Crystal record: Zr3Sb2 (R-3m)

Zr3Sb2 was derived from Ti3Bi2 (R-3m; itself a constructed crystal) by replacing Ti by Sc, then replacing Bi by Sb, then replacing Sc by Zr.

The geometry is from r2SCAN (our DFT code, 500 eV cutoff) under symmetry constraints. Values from the hybrid HSE06 (our DFT code) follow a separate relaxation.

Computing times, on virtual CPUs of a shared AMD EPYC server
Method | k-points | One run
r2SCAN (our DFT code) | 6×6×6 | 42 s on 1 CPU
OFR2 (VASP) | 6×6×6 | not given
r2SCAN+SOC (our DFT code) | 6×6×6 | 63 s on 2 CPUs
HSE06 (our DFT code) | 6×6×6 | 42 s on 8 CPUs
One run is the wall time to compute the 10-atom cell from scratch, at fixed geometry with those k-points, plus any analysis of its bands, orbitals and charges, which differs between methods.

HSE06 tends to make a metal's bands too wide and its moments too large, so a GGA is often nearer to measurement. The density of states is a broadened average over interpolated bands, and can be 20% or more from the value at the Fermi level itself.

The crystal is trigonal (R-3m). Its primitive cell in JSON:
{"lattice_angstrom": [[3.1321, 5.425, 0.0], [-3.1321, 5.425, 0.0], [0.0, -3.6167, 7.3976]], "species": ["Zr", "Zr", "Zr", "Zr", "Zr", "Zr", "Sb", "Sb", "Sb", "Sb"], "fractional": [[0.3929, 0.8978, 0.6836], [0.6071, 0.1022, 0.3164], [0.3929, 0.3929, 0.6836], [0.6071, 0.6071, 0.3164], [0.8978, 0.3929, 0.6836], [0.1022, 0.6071, 0.3164], [0.1135, 0.1135, 0.3405], [0.8865, 0.8865, 0.6595], [0.3331, 0.3331, 0.9993], [0.6669, 0.6669, 0.0007]]}

Property | Method and value
Formation energy (eV/atom) | r2SCAN gives −0.574, HSE06 gives −0.577
Volume per atom (Å³) | r2SCAN gives 25.14, HSE06 gives 24.86
Density of states at E_F (states/eV per atom) | r2SCAN gives 0.87, HSE06 gives 0.69
Highest phonon at Γ (cm⁻¹) | r2SCAN gives 223

It has no band gap in r2SCAN, and the states at the Fermi level are mainly Zr d. It has none in HSE06 either. The machine-learned potential MACE-MPA-0 disagrees on the highest TO phonon at Γ, giving 166 cm⁻¹.

At 0 K, r2SCAN finds no imaginary vibration at the zone centre, though the machine-learned potential MACE-MPA-0 finds almost no stiffness against one strain.